Relaxed structures from a DFT study of an As dangling bond (backed by one Al, one Ga and one In) near the interface of Al2O3 on As-terminated In0.5Ga0.5As(001)

They can include metastable forms and reference structures, such as a clean host or a free molecule. Learned potentials proposed many of the starting structures, and made any amorphous part.

A periodic cell (Al58As56Ga24H3In24O81, charge -1), relaxed in r2SCAN:
246
Lattice="11.849 0 0 0 11.7451 0 -0.5169 -0.4714 31.2563" pbc="T T T"
As 0.935 0.74 0.217
As 7.945 2.08 0.233
As 4.132 4.704 0.191
As 8.116 7.738 0.251
As 10.639 4.819 0.393
H 5.239 5.726 0.398
As 0.66 6.49 0.489
As 3.467 9.35 0.626
As 9.6 9.697 0.637
In 11.799 2.748 1.567
In 5.787 8.713 1.558
Ga 2.645 11.462 1.604
Ga 8.52 0.002 1.742
In 5.717 2.933 1.679
Ga 2.618 5.703 1.895
Ga 9 5.927 1.853
In 11.687 8.598 1.886
As 4.104 1.294 3.012
As 10.081 1.375 3.11
As 7.382 4.407 3.11
As 4.18 7.177 3.179
As 7.253 10.166 3.206
As 1.416 4.106 3.297
As 1.39 10.123 3.302
As 10.13 7.271 3.512
Ga 8.685 2.818 4.579
In 5.654 11.653 4.646
Ga 2.845 2.711 4.679
In 5.709 5.705 4.697
Ga 2.804 8.626 4.677
In 11.583 11.606 4.676
In 11.716 5.631 4.783
Ga 8.647 8.737 4.771
As 1.42 1.28 6.13
As 7.323 1.346 6.082
As 4.126 10.134 6.143
As 4.167 4.185 6.167
As 10.02 4.21 6.16
As 1.453 7.17 6.169
As 7.281 7.214 6.165
As 10.035 10.163 6.206
Ga 8.666 -0.108 7.614
In 11.671 2.758 7.611
Ga 2.79 5.683 7.61
Ga 8.668 5.731 7.607
In 11.663 8.639 7.627
Ga 2.759 11.566 7.63
In 5.764 2.751 7.656
In 5.712 8.684 7.66
As 4.145 1.276 9.099
As 10.057 1.308 9.076
As 1.406 4.25 9.073
As 7.324 4.273 9.101
As 4.126 7.153 9.075
As 10.038 7.178 9.083
As 1.406 10.107 9.102
As 7.329 10.162 9.095
Ga 2.781 2.779 10.532
Ga 8.713 2.796 10.53
In 5.75 -0.156 10.627
In 11.652 -0.158 10.566
In 5.694 5.711 10.595
In 11.619 5.685 10.559
Ga 2.761 8.597 10.553
Ga 8.685 8.673 10.566
As 1.398 1.356 11.989
As 7.361 1.386 12.028
As 10.07 4.182 12.047
As 1.362 7.146 12.014
As 7.299 7.193 12.019
As 4.171 10.02 12
As 10.072 10.126 12.037
As 4.117 4.208 12.062
Ga 2.797 -0.179 13.328
Ga 8.644 5.665 13.426
Ga 8.758 -0.061 13.484
Ga 2.667 5.64 13.499
In -0.196 8.629 13.525
In -0.162 2.76 13.595
In 5.778 2.809 13.584
In 5.742 8.612 13.615
As 4.142 1.209 14.826
As 1.417 10.234 14.827
As 4.006 7.073 14.949
As 9.95 7.115 14.871
As 7.369 10.268 14.88
As 10.128 1.313 15.103
As 1.373 4.225 15.149
As 7.321 4.356 15.086
Ga 2.851 8.844 16.273
Ga 8.755 8.787 16.287
Ga 2.769 2.492 16.429
In 5.7 -0.127 16.482
Ga 8.616 2.765 16.52
In 11.496 5.761 16.497
In -0.135 -0.242 16.616
In 5.534 5.681 16.603
As 0.737 7.958 17.487
As 6.573 7.966 17.503
As 2.088 0.559 17.797
As 7.62 1.034 17.817
As 4.553 3.463 17.793
As 4.655 9.596 17.849
As 10.606 9.447 17.899
As 9.959 4.492 18.251
H 1.05 7.671 18.943
Al 2.988 3.999 19.427
O 9.742 -0.294 19.814
O 1.393 4.71 19.758
O 6.879 5.925 19.826
Al -0.181 3.791 19.863
Al 6.92 7.88 19.899
O 0.005 2.007 19.979
Al 8.636 5.733 19.965
Al 1.571 1.093 20.087
Al 7.465 1.764 20.088
O 6.947 9.654 20.173
O 4.544 0.402 20.314
O 8.769 7.512 20.403
Al 10.415 1.087 20.506
O 9.131 2.346 20.531
Al 8.356 10.709 20.479
O 3.818 5.205 20.551
Al 5.663 10.882 20.63
Al 4.524 2.036 20.69
O 2.736 2.542 20.666
O 6.138 2.838 20.695
Al 5.477 5.78 20.874
O 7.163 0.209 20.961
Al 2.129 5.883 21.04
O 5.459 7.549 21.086
O 1.151 -0.069 21.304
O 2.633 7.563 21.405
O 11.146 3.897 21.599
O 8.743 4.985 21.6
O 0.387 6.427 21.605
Al 9.834 8.286 21.66
O -0.31 8.932 21.839
O 9.099 9.896 21.893
Al 9.332 3.346 22.014
Al 4.149 8.361 21.995
O 4.746 10.078 22.006
O 10.501 0.785 22.297
Al 6.194 3.354 22.447
O 6.242 5.162 22.407
Al 1.078 7.893 22.384
Al 0.65 10.44 22.365
O 4.431 2.692 22.47
O 1.994 4.797 22.496
Al 0.192 5.02 22.627
O 7.809 2.6 22.683
Al 2.718 3.214 22.678
Al 7.928 5.928 22.908
O 9.293 7.188 22.988
O 1.933 9.437 23.031
Al 9.744 10.918 23.179
Al 11.422 1.894 23.335
O 1.25 2.457 23.294
Al 4.802 11.014 23.567
O 10.111 3.041 23.684
O 4.106 7.757 23.705
O 5.898 0.776 23.75
O 11.406 10.754 23.814
O 8.481 0.044 24.021
Al 7.483 1.5 24.012
O 3.537 0.549 24.106
O 1.239 7.337 24.087
O 7.093 7.088 24.226
O 6.102 3.189 24.311
O -0.396 5.207 24.317
Al 4.639 1.98 24.413
O 8.316 4.893 24.383
O 6.139 10.034 24.361
Al 2.588 8.603 24.55
O 3.229 3.321 24.6
Al 8.817 7.731 24.625
O 9.067 9.447 24.554
Al 5.397 7.218 24.77
O 3.773 10.002 24.84
Al 9.96 4.338 24.899
O -0.017 1.429 25.007
Al 7.727 10.457 24.951
Al 6.677 4.662 25.09
Al 1.546 2.42 25.189
O 5.114 5.516 25.26
Al 0.827 6.114 25.311
Al -0.127 -0.259 25.384
Al 3.024 -0.266 25.658
O 7.907 1.695 25.804
Al 3.607 4.637 25.787
O 2.485 5.924 25.932
O 1.359 10.763 25.925
O 9.582 6.966 25.958
Al 5.324 9.879 25.978
O 0.993 3.707 26.229
O 2.461 1.327 26.277
O 4.945 1.99 26.252
O 5.33 8.12 26.306
O 2.25 8.462 26.313
O 9.867 3.487 26.447
O 10.33 0.066 26.479
Al 9.538 1.695 26.588
O 7.111 10.282 26.59
Al 6.56 2.358 26.748
O 6.82 4.122 26.741
O 0.312 6.73 26.903
O 4.415 11.134 26.874
Al 10.598 7.565 27.235
O 11.154 9.265 27.26
Al 1.149 9.575 27.33
O 3.522 3.877 27.437
Al 3.513 2.057 27.521
Al 2.161 7.004 27.464
Al 1.113 3.674 27.965
Al 5.217 7.642 28.036
Al 10.635 10.842 27.98
O 3.846 6.548 28.243
Al 7.697 10.039 28.249
Al 9.701 3.729 28.296
Al 6.764 4.869 28.335
O 6.905 2.048 28.417
O 9.387 1.952 28.363
O 6.6 6.604 28.413
O 8.414 8.484 28.367
O 0.477 11.145 28.368
O 1.86 2.151 28.613
Al 4.758 11.24 28.637
O 11.363 4.123 28.675
O 1.696 5.31 28.692
O 1.783 8.465 28.653
O 9.058 11.133 28.712
O 8.471 4.934 28.753
O 10.353 6.776 28.83
O 4.714 9.178 28.779
O 4.461 1.359 28.892
Al 3.627 4.909 28.962
O 6.554 11.194 29.004
Al 8.448 6.876 29.087
Al 8.008 0.828 29.193
O 5.433 4.122 29.209
O 2.987 11.057 29.187
Al 1.562 0.478 29.342
Al -0.07 5.752 29.333
Al 3.069 9.292 29.579
Al 5.676 2.377 29.692
H 9.512 9.429 30.465

A periodic cell (Al58As56Ga24H3In24O81, net moment 1 μB), relaxed in r2SCAN:
246
Lattice="11.849 0 0 0 11.7451 0 -0.5169 -0.4714 31.2563" pbc="T T T"
As 0.934 0.741 0.228
As 7.939 2.069 0.235
As 4.136 4.713 0.207
As 8.122 7.745 0.262
As 10.661 4.848 0.41
H 5.246 5.737 0.391
As 0.682 6.515 0.503
As 3.476 9.358 0.635
As 9.608 9.706 0.641
In 11.813 2.764 1.569
In 5.8 8.727 1.562
Ga 2.658 11.473 1.607
In 5.729 2.948 1.69
Ga 8.53 0.01 1.751
Ga 2.633 5.722 1.912
Ga 9.014 5.948 1.867
In 11.7 8.622 1.893
As 4.116 1.309 3.018
As 10.094 1.393 3.114
As 7.399 4.424 3.117
As 4.197 7.198 3.19
As 7.264 10.179 3.217
As 1.429 4.121 3.306
As 1.408 10.141 3.312
As 10.148 7.293 3.522
Ga 8.703 2.84 4.584
In 5.671 -0.07 4.65
Ga 2.863 2.73 4.684
In 5.731 5.727 4.701
Ga 2.823 8.648 4.685
In 11.602 11.631 4.677
In 11.734 5.653 4.787
Ga 8.666 8.761 4.778
As 1.439 1.301 6.137
As 7.337 1.374 6.09
As 4.187 4.208 6.172
As 10.038 4.236 6.167
As 1.472 7.192 6.178
As 7.303 7.236 6.173
As 4.144 10.16 6.153
As 10.056 10.19 6.213
Ga 8.688 -0.074 7.609
In 11.694 2.786 7.607
Ga 2.815 5.707 7.61
Ga 8.691 5.76 7.612
In 11.686 8.667 7.629
Ga 2.78 11.594 7.636
In 5.782 2.782 7.665
In 5.736 8.712 7.658
As 4.159 1.31 9.115
As 10.081 1.339 9.078
As 1.43 4.274 9.076
As 7.35 4.302 9.112
As 4.152 7.181 9.078
As 10.062 7.21 9.095
As 1.43 10.134 9.113
As 7.353 10.197 9.093
Ga 2.791 2.81 10.546
Ga 8.747 2.829 10.531
In -0.174 -0.124 10.561
In 5.776 -0.122 10.618
In 11.649 5.709 10.553
In 5.726 5.75 10.595
Ga 2.791 8.622 10.55
Ga 8.714 8.725 10.558
As 1.395 1.393 12.014
As 7.392 1.415 12.029
As 1.385 7.177 12.012
As 7.327 7.255 12.015
As 4.199 10.056 11.998
As 4.144 4.247 12.064
As 10.103 4.215 12.059
As 10.1 10.171 12.053
Ga 2.81 -0.153 13.309
Ga 8.691 5.739 13.393
Ga 8.788 -0.008 13.49
Ga 2.694 5.677 13.486
In -0.163 8.663 13.52
In -0.164 2.791 13.641
In 5.814 2.85 13.564
In 5.778 8.669 13.616
As 4.189 1.215 14.788
As 1.452 10.256 14.831
As 4.027 7.131 14.934
As 10.004 7.145 14.886
As 7.468 10.281 14.915
As 7.376 4.426 15.024
As 10.121 1.331 15.191
As 1.424 4.251 15.152
Ga 8.832 8.785 16.34
Ga 2.878 8.871 16.291
In 5.724 -0.174 16.411
Ga 2.829 2.501 16.386
Ga 8.681 2.92 16.512
In 5.6 5.75 16.517
In 11.558 5.786 16.499
In -0.067 -0.232 16.633
As 0.79 7.975 17.523
As 6.619 7.988 17.512
As 4.596 3.56 17.714
As 2.147 0.593 17.789
As 6.966 1.753 17.761
As 4.706 9.624 17.87
As 10.681 9.469 17.96
As 9.992 4.521 18.242
H 1.123 7.678 18.972
Al 3.019 3.938 19.436
O 9.529 -0.171 19.64
O 1.414 4.659 19.745
O 6.878 5.891 19.819
O -0.018 1.965 19.94
Al -0.166 3.756 19.851
Al 6.919 7.843 19.907
Al 8.636 5.713 19.968
Al 1.566 1.068 20.075
Al 7.423 1.773 20.14
O 6.932 9.613 20.185
O 4.471 0.345 20.34
Al 10.357 1.082 20.443
O 8.769 7.49 20.388
O 9.092 2.365 20.499
Al 8.308 10.698 20.458
O 2.748 2.502 20.638
O 3.822 5.159 20.551
Al 5.6 10.815 20.59
O 6.05 2.799 20.74
Al 4.474 1.94 20.834
O 7.091 0.187 20.89
Al 5.475 5.742 20.869
Al 2.128 5.843 21.027
O 5.452 7.511 21.078
O 1.143 -0.105 21.28
O 2.632 7.521 21.399
O 11.142 3.865 21.579
O 8.741 4.972 21.603
O 0.38 6.396 21.58
Al 9.838 8.268 21.637
O -0.308 8.902 21.831
O 9.141 9.912 21.817
Al 9.32 3.329 22.006
Al 4.143 8.315 22.002
O 4.731 10.03 22.005
O 10.476 0.76 22.229
O 6.234 5.139 22.408
Al 1.076 7.857 22.376
Al 0.653 10.409 22.356
O 4.386 2.663 22.536
Al 6.168 3.341 22.475
O 1.977 4.78 22.499
Al 0.172 5 22.615
O 7.786 2.571 22.651
Al 2.699 3.226 22.781
Al 7.921 5.912 22.917
O 9.28 7.184 22.97
O 1.929 9.402 23.025
Al 9.728 10.885 23.17
Al 11.402 1.845 23.311
O 1.23 2.427 23.307
Al 4.788 10.979 23.565
O 5.882 0.756 23.733
O 10.094 3.003 23.662
O 4.099 7.717 23.709
O 11.399 10.757 23.788
O 8.468 0.039 23.99
Al 7.463 1.491 24.011
O 3.526 0.515 24.112
O 1.228 7.3 24.077
O 7.089 7.074 24.217
O 6.107 3.158 24.321
O 11.435 5.176 24.306
Al 4.624 1.942 24.435
O 8.309 4.865 24.382
O 6.133 10.018 24.358
O 9.055 9.454 24.488
O 3.204 3.306 24.631
Al 8.81 7.734 24.607
Al 2.578 8.568 24.552
Al 5.394 7.189 24.776
O 3.764 9.967 24.839
Al 9.953 4.293 24.889
Al 7.719 10.459 24.941
O -0.057 1.4 25.001
Al 6.679 4.632 25.111
Al 1.501 2.385 25.216
O 5.114 5.485 25.268
Al 0.811 6.085 25.31
Al -0.147 -0.291 25.382
Al 3.012 -0.302 25.662
O 7.888 1.66 25.805
Al 3.601 4.62 25.813
O 2.468 5.898 25.934
O 9.566 6.984 25.947
O 1.342 10.735 25.918
Al 5.322 9.851 25.979
O 0.956 3.681 26.242
O 2.445 1.297 26.279
O 4.931 1.968 26.26
O 5.33 8.093 26.309
O 2.233 8.436 26.313
O 9.85 3.454 26.439
O 10.306 0.027 26.472
Al 9.523 1.66 26.589
O 7.118 10.256 26.58
Al 6.547 2.325 26.763
O 6.816 4.089 26.756
O 0.293 6.707 26.893
O 4.411 11.108 26.869
Al 10.584 7.544 27.238
O 11.143 9.243 27.26
Al 1.135 9.552 27.333
Al 3.49 2.031 27.534
O 3.504 3.852 27.45
Al 2.138 6.978 27.469
Al 1.092 3.654 27.979
Al 5.204 7.614 28.042
Al 10.621 10.816 27.984
O 3.83 6.521 28.239
Al 7.69 10.013 28.248
Al 9.685 3.701 28.292
O 9.374 1.925 28.361
O 6.893 2.016 28.427
Al 6.752 4.841 28.352
O 6.586 6.577 28.425
O 8.402 8.458 28.366
O 0.462 11.126 28.367
O 1.845 2.128 28.615
Al 4.745 11.211 28.637
O 11.342 4.097 28.686
O 1.674 5.288 28.7
O 1.768 8.44 28.654
O 9.047 11.108 28.717
O 8.461 4.906 28.762
O 10.34 6.751 28.831
O 4.698 9.153 28.776
O 4.447 1.331 28.896
Al 3.61 4.888 28.975
O 6.542 11.164 28.999
Al 8.439 6.855 29.096
Al 7.996 0.799 29.202
O 5.417 4.091 29.215
O 2.969 11.031 29.173
Al 1.547 0.454 29.345
Al -0.096 5.723 29.361
Al 3.054 9.27 29.579
Al 5.662 2.347 29.7
H 9.519 9.434 30.469

A periodic cell (Al58As56Ga24H3In24O81, charge +1), relaxed in r2SCAN:
246
Lattice="11.849 0 0 0 11.7451 0 -0.5169 -0.4714 31.2563" pbc="T T T"
As 0.922 0.729 0.235
As 7.943 2.057 0.243
As 4.141 4.721 0.23
As 8.123 7.75 0.269
As 10.678 4.873 0.43
H 5.253 5.745 0.396
As 0.7 6.537 0.528
As 3.471 9.354 0.643
As 9.609 9.71 0.648
In -0.026 2.772 1.568
In 5.802 8.739 1.563
Ga 2.659 11.477 1.607
In 5.737 2.954 1.701
Ga 8.533 0.016 1.761
Ga 2.643 5.737 1.935
Ga 9.021 5.965 1.88
In 11.702 8.642 1.906
As 4.118 1.318 3.021
As 10.099 1.407 3.119
As 7.408 4.435 3.122
As 4.207 7.215 3.205
As 7.265 10.189 3.226
As 1.433 4.128 3.315
As 1.415 10.155 3.323
As 10.152 7.311 3.534
Ga 8.71 2.856 4.588
In 5.674 -0.054 4.652
Ga 2.871 2.741 4.687
In 5.743 5.741 4.704
Ga 2.829 8.664 4.694
In 11.609 11.649 4.678
In 11.741 5.668 4.788
Ga 8.671 8.779 4.783
As 1.446 1.316 6.143
As 7.338 1.394 6.097
As 4.197 4.224 6.175
As 10.043 4.257 6.173
As 1.476 7.209 6.185
As 7.311 7.252 6.18
As 4.148 10.181 6.162
As 10.062 10.21 6.218
Ga 8.693 -0.05 7.605
In 11.701 2.805 7.6
Ga 2.825 5.723 7.604
Ga 8.701 5.784 7.615
In 11.691 8.689 7.629
Ga 2.782 11.612 7.641
In 5.787 2.805 7.672
In 5.744 8.732 7.653
As 4.154 1.338 9.125
As 10.088 1.364 9.076
As 1.437 4.293 9.072
As 7.362 4.326 9.122
As 4.159 7.202 9.075
As 10.068 7.237 9.107
As 1.431 10.156 9.125
As 7.359 10.221 9.09
Ga 8.766 2.856 10.528
In 11.664 5.731 10.54
Ga 2.797 8.637 10.543
In 5.779 -0.099 10.603
In 11.672 -0.097 10.56
Ga 2.78 2.833 10.55
In 5.739 5.785 10.587
Ga 8.72 8.763 10.556
As 1.37 1.426 12.036
As 7.404 1.436 12.016
As 1.389 7.197 12.015
As 7.332 7.3 12.02
As 4.202 10.078 11.989
As 10.131 4.24 12.066
As 4.143 4.284 12.053
As 10.101 10.207 12.07
Ga 2.783 -0.151 13.277
Ga 8.732 5.796 13.357
Ga 8.784 0.031 13.497
In 5.817 2.879 13.512
Ga 2.704 5.704 13.48
In -0.159 8.685 13.512
In 5.786 8.721 13.619
In -0.176 2.819 13.696
As 4.205 1.214 14.718
As 1.447 10.275 14.831
As 7.395 4.466 14.949
As 4.015 7.182 14.934
As 10.019 7.176 14.898
As 7.482 10.328 14.949
As 1.464 4.283 15.187
As 10.06 1.375 15.257
Ga 2.862 2.465 16.315
Ga 2.872 8.906 16.313
In 5.68 -0.148 16.393
In 5.705 5.854 16.407
Ga 8.862 8.826 16.354
Ga 8.61 3.018 16.526
In 11.568 5.812 16.511
In -0.074 -0.205 16.62
As 0.796 8.001 17.546
As 6.651 8.032 17.526
As 4.708 3.606 17.593
As 2.162 0.603 17.752
As 6.68 1.979 17.77
As 4.727 9.648 17.888
As 10.701 9.505 17.984
As 10.007 4.521 18.244
H 1.136 7.706 18.994
Al 3.103 3.84 19.451
O 9.476 -0.139 19.58
O 1.485 4.591 19.678
Al -0.126 3.723 19.826
O 6.9 5.863 19.805
O -0.021 1.931 19.9
Al 6.937 7.816 19.916
Al 1.567 1.027 20.042
Al 8.657 5.698 19.977
Al 7.364 1.796 20.163
O 6.944 9.582 20.201
O 4.429 0.27 20.388
Al 10.332 1.086 20.411
O 8.782 7.474 20.38
Al 8.303 10.694 20.434
O 2.783 2.42 20.549
O 9.054 2.368 20.465
O 3.857 5.114 20.507
Al 5.586 10.756 20.582
O 7.063 0.176 20.824
O 5.962 2.763 20.777
Al 5.498 5.713 20.858
Al 4.431 1.834 20.96
Al 2.154 5.797 20.984
O 5.465 7.477 21.069
O 1.14 -0.138 21.253
O 2.657 7.471 21.377
O 0.404 6.353 21.527
O 11.162 3.831 21.552
O 8.753 4.96 21.611
Al 9.842 8.258 21.631
O -0.296 8.862 21.814
O 9.166 9.918 21.779
Al 9.316 3.308 21.992
Al 4.155 8.272 22.007
O 4.747 9.979 22.017
O 10.465 0.772 22.198
Al 1.095 7.817 22.342
Al 0.662 10.374 22.336
O 6.234 5.117 22.402
Al 6.141 3.329 22.499
O 1.99 4.76 22.474
O 4.332 2.649 22.59
O 7.766 2.552 22.625
Al 0.177 4.979 22.594
Al 2.696 3.262 22.939
Al 7.921 5.895 22.928
O 9.278 7.175 22.962
O 1.942 9.365 22.997
Al 9.723 10.876 23.153
Al 11.394 1.832 23.308
O 1.223 2.427 23.353
O 10.086 2.994 23.646
Al 4.784 10.947 23.568
O 5.871 0.747 23.7
O 4.103 7.677 23.711
O 11.399 10.748 23.754
O 8.463 0.032 23.97
Al 7.454 1.481 24.003
O 1.233 7.267 24.046
O 3.527 0.486 24.129
O 7.089 7.064 24.209
O 6.104 3.134 24.33
O 11.442 5.151 24.289
O 8.301 4.844 24.389
O 6.137 10.02 24.369
Al 4.622 1.906 24.469
Al 2.578 8.538 24.544
O 9.057 9.451 24.462
Al 8.81 7.73 24.6
O 3.203 3.298 24.701
Al 5.399 7.165 24.785
O 3.763 9.934 24.838
Al 9.954 4.276 24.887
Al 7.727 10.456 24.947
O -0.091 1.366 25.001
Al 6.683 4.601 25.138
Al 1.457 2.341 25.272
O 5.123 5.463 25.288
Al 0.799 6.085 25.3
Al -0.167 -0.333 25.371
Al 3.006 -0.34 25.673
O 7.878 1.631 25.8
Al 3.611 4.615 25.868
O 2.446 5.863 25.937
O 9.565 6.971 25.934
O 1.329 10.703 25.904
Al 5.329 9.828 25.987
O 2.438 1.258 26.298
O 4.93 1.933 26.277
O 0.919 3.633 26.284
O 5.334 8.071 26.314
O 2.219 8.402 26.301
O 9.839 3.429 26.432
O 10.287 -0.014 26.464
Al 9.519 1.63 26.584
O 7.13 10.232 26.583
Al 6.547 2.288 26.783
O 6.811 4.052 26.777
O 0.278 6.69 26.881
O 4.408 11.075 26.874
Al 10.569 7.52 27.244
O 11.134 9.219 27.256
Al 1.124 9.522 27.327
O 3.501 3.824 27.481
Al 2.116 6.948 27.475
Al 3.477 2.002 27.559
Al 1.072 3.626 28.015
Al 5.193 7.585 28.048
Al 10.616 10.79 27.985
O 3.819 6.487 28.231
Al 9.674 3.673 28.288
Al 7.693 9.981 28.254
O 9.369 1.895 28.353
O 6.891 1.98 28.443
Al 6.744 4.812 28.374
O 6.576 6.549 28.438
O 8.409 8.424 28.355
O 0.457 11.101 28.36
O 1.841 2.1 28.633
O 1.761 8.415 28.649
Al 4.741 11.178 28.647
O 11.322 4.065 28.714
O 1.654 5.265 28.717
O 9.046 11.078 28.727
O 8.455 4.877 28.772
O 10.334 6.722 28.837
O 4.686 9.122 28.781
O 4.445 1.299 28.909
Al 3.597 4.866 29.003
O 6.54 11.127 29.005
Al 8.434 6.83 29.108
Al 7.994 0.765 29.215
O 5.413 4.058 29.235
O 2.959 11.005 29.173
Al 1.537 0.423 29.354
Al -0.122 5.688 29.402
Al 3.042 9.244 29.582
Al 5.66 2.315 29.716
H 9.524 9.435 30.476

A periodic cell (Al58As56Ga24H3In24O81, charge +1), relaxed in HSE06:
246
Lattice="11.849 0 0 0 11.7451 0 -0.5169 -0.4714 31.2563" pbc="T T T"
As 0.918 0.729 0.234
As 7.95 2.063 0.242
As 4.161 4.736 0.225
As 8.12 7.753 0.28
As 10.674 4.863 0.422
H 5.267 5.766 0.403
As 0.683 6.525 0.522
As 3.458 9.339 0.644
As 9.6 9.701 0.655
In 11.819 2.769 1.566
In 5.794 8.741 1.559
Ga 2.661 11.477 1.601
In 5.729 2.953 1.691
Ga 8.529 0.014 1.76
Ga 2.641 5.74 1.919
Ga 9.016 5.955 1.875
In 11.7 8.636 1.895
As 4.121 1.317 3.016
As 10.099 1.405 3.115
As 7.398 4.426 3.114
As 4.206 7.216 3.195
As 7.255 10.187 3.219
As 1.426 4.133 3.303
As 1.408 10.152 3.31
As 10.154 7.305 3.523
In 5.67 -0.057 4.649
Ga 8.705 2.852 4.585
Ga 2.864 2.741 4.68
In 5.738 5.74 4.694
Ga 2.822 8.662 4.686
In 11.606 11.643 4.67
In 11.737 5.667 4.781
Ga 8.668 8.774 4.775
As 1.435 1.314 6.136
As 7.329 1.392 6.093
As 4.194 4.226 6.167
As 10.043 4.255 6.168
As 1.465 7.208 6.181
As 7.302 7.248 6.172
As 4.145 10.179 6.156
As 10.061 10.207 6.21
Ga 8.688 -0.054 7.601
In 11.695 2.803 7.595
Ga 2.819 5.723 7.6
Ga 8.697 5.782 7.611
In 5.738 8.729 7.645
In 11.685 8.688 7.625
Ga 2.776 11.613 7.636
In 5.781 2.806 7.664
As 4.153 1.339 9.12
As 10.087 1.362 9.073
As 1.426 4.291 9.069
As 7.352 4.324 9.117
As 4.157 7.202 9.072
As 10.067 7.237 9.104
As 1.421 10.155 9.121
As 7.349 10.216 9.086
Ga 2.775 2.834 10.548
Ga 8.758 2.853 10.525
In 11.661 5.732 10.537
Ga 2.792 8.638 10.54
In 5.774 -0.1 10.596
In 11.667 -0.098 10.559
In 5.733 5.784 10.583
Ga 8.716 8.76 10.555
As 1.361 1.427 12.034
As 7.393 1.433 12.015
As 1.383 7.196 12.016
As 7.32 7.298 12.018
As 4.203 10.081 11.986
As 10.13 4.24 12.061
As 4.143 4.285 12.053
As 10.1 10.205 12.07
Ga 2.782 -0.147 13.275
Ga 8.725 5.793 13.354
Ga 8.778 0.028 13.496
In 5.812 2.877 13.511
Ga 2.703 5.706 13.482
In -0.161 8.685 13.511
In 5.778 8.721 13.615
In -0.182 2.822 13.69
As 4.201 1.222 14.724
As 1.445 10.274 14.829
As 4.018 7.186 14.938
As 10.017 7.175 14.894
As 7.464 10.327 14.948
As 7.386 4.462 14.952
As 1.451 4.286 15.186
As 10.061 1.377 15.252
Ga 2.851 2.471 16.32
Ga 8.857 8.829 16.342
Ga 2.869 8.91 16.317
In 5.669 -0.146 16.392
In 5.706 5.859 16.406
Ga 8.611 3.018 16.53
In 11.56 5.816 16.51
In -0.069 -0.197 16.607
As 0.777 8.012 17.531
As 6.643 8.038 17.527
As 4.716 3.607 17.595
As 2.168 0.59 17.752
As 6.665 1.986 17.772
As 4.734 9.649 17.886
As 10.698 9.518 17.958
As 10.014 4.518 18.249
H 1.112 7.717 18.979
Al 3.113 3.832 19.465
O 9.48 -0.137 19.594
O 1.497 4.583 19.689
Al -0.115 3.718 19.836
O 6.906 5.871 19.813
O -0.017 1.927 19.906
Al 6.939 7.817 19.919
Al 1.566 1.014 20.046
Al 8.662 5.703 19.985
Al 7.369 1.792 20.165
O 6.949 9.582 20.207
O 4.436 0.262 20.398
Al 10.335 1.086 20.423
O 8.787 7.477 20.384
Al 8.308 10.695 20.439
O 9.056 2.368 20.47
O 3.867 5.111 20.514
O 2.793 2.41 20.558
Al 5.592 10.753 20.591
O 7.066 0.172 20.82
O 5.968 2.754 20.783
Al 5.506 5.715 20.864
Al 4.44 1.825 20.965
Al 2.165 5.79 20.994
O 5.469 7.476 21.077
O 1.128 -0.151 21.252
O 2.664 7.466 21.382
O 0.421 6.34 21.536
O 11.171 3.827 21.559
O 8.761 4.958 21.615
Al 9.834 8.26 21.643
O -0.301 8.847 21.823
O 9.171 9.923 21.785
Al 9.321 3.306 21.997
Al 4.158 8.271 22.013
O 4.752 9.977 22.025
O 10.468 0.775 22.206
Al 1.1 7.81 22.344
Al 0.65 10.364 22.337
O 6.243 5.109 22.404
Al 6.149 3.321 22.503
O 2.005 4.754 22.479
O 7.773 2.548 22.632
O 4.342 2.642 22.594
Al 0.194 4.968 22.603
Al 2.707 3.254 22.936
Al 7.926 5.884 22.933
O 9.257 7.179 22.965
O 1.935 9.36 22.996
Al 9.719 10.874 23.166
Al 11.404 1.835 23.304
O 1.231 2.433 23.349
O 10.096 2.995 23.646
Al 4.785 10.946 23.577
O 5.877 0.747 23.71
O 4.104 7.682 23.716
O 11.394 10.743 23.76
O 8.462 0.03 23.982
Al 7.456 1.482 24.012
O 1.24 7.263 24.046
O 3.538 0.483 24.135
O 7.083 7.038 24.23
O 6.112 3.135 24.334
O -0.398 5.149 24.295
O 8.312 4.84 24.392
O 6.13 10.019 24.378
Al 4.628 1.904 24.475
Al 2.575 8.539 24.542
O 9.039 9.448 24.458
Al 8.798 7.727 24.605
O 3.209 3.294 24.699
Al 5.39 7.159 24.794
O 3.759 9.933 24.841
Al 9.963 4.269 24.888
Al 7.718 10.455 24.949
O -0.068 1.362 24.987
Al 6.683 4.614 25.131
Al 1.471 2.34 25.268
O 5.113 5.458 25.287
Al 0.801 6.094 25.305
Al -0.158 -0.326 25.372
Al 3.011 -0.339 25.677
O 7.881 1.636 25.804
Al 3.602 4.611 25.869
O 2.445 5.864 25.943
O 9.568 6.991 25.937
O 1.333 10.707 25.908
Al 5.326 9.823 25.993
O 2.448 1.258 26.297
O 4.934 1.942 26.279
O 0.936 3.627 26.283
O 5.33 8.067 26.319
O 2.207 8.402 26.294
O 9.846 3.427 26.434
O 10.305 0.008 26.47
Al 9.514 1.638 26.596
O 7.126 10.224 26.584
Al 6.549 2.305 26.777
O 6.813 4.067 26.771
O 0.278 6.696 26.886
O 4.411 11.074 26.874
Al 10.57 7.529 27.248
O 11.135 9.228 27.26
Al 1.123 9.524 27.327
O 3.498 3.826 27.483
Al 2.119 6.954 27.473
Al 3.48 2.004 27.559
Al 1.086 3.628 28.011
Al 10.625 10.801 27.985
Al 5.193 7.586 28.054
O 3.819 6.49 28.235
Al 9.679 3.681 28.293
Al 7.696 9.986 28.253
O 9.369 1.905 28.359
O 6.894 1.987 28.435
Al 6.748 4.819 28.371
O 6.575 6.553 28.446
O 8.407 8.431 28.37
O 0.464 11.1 28.365
O 1.849 2.099 28.632
O 1.773 8.424 28.641
Al 4.747 11.183 28.643
O 11.332 4.069 28.704
O 1.658 5.266 28.718
O 9.049 11.088 28.715
O 8.457 4.885 28.767
O 10.334 6.725 28.834
O 4.693 9.125 28.784
O 4.451 1.301 28.906
Al 3.6 4.869 28.999
O 6.545 11.133 29.001
Al 8.435 6.836 29.113
Al 7.992 0.771 29.209
O 5.419 4.06 29.229
O 2.972 11.01 29.181
Al 1.545 0.424 29.356
Al -0.117 5.692 29.388
Al 3.049 9.249 29.582
Al 5.666 2.319 29.706
H 9.498 9.441 30.482
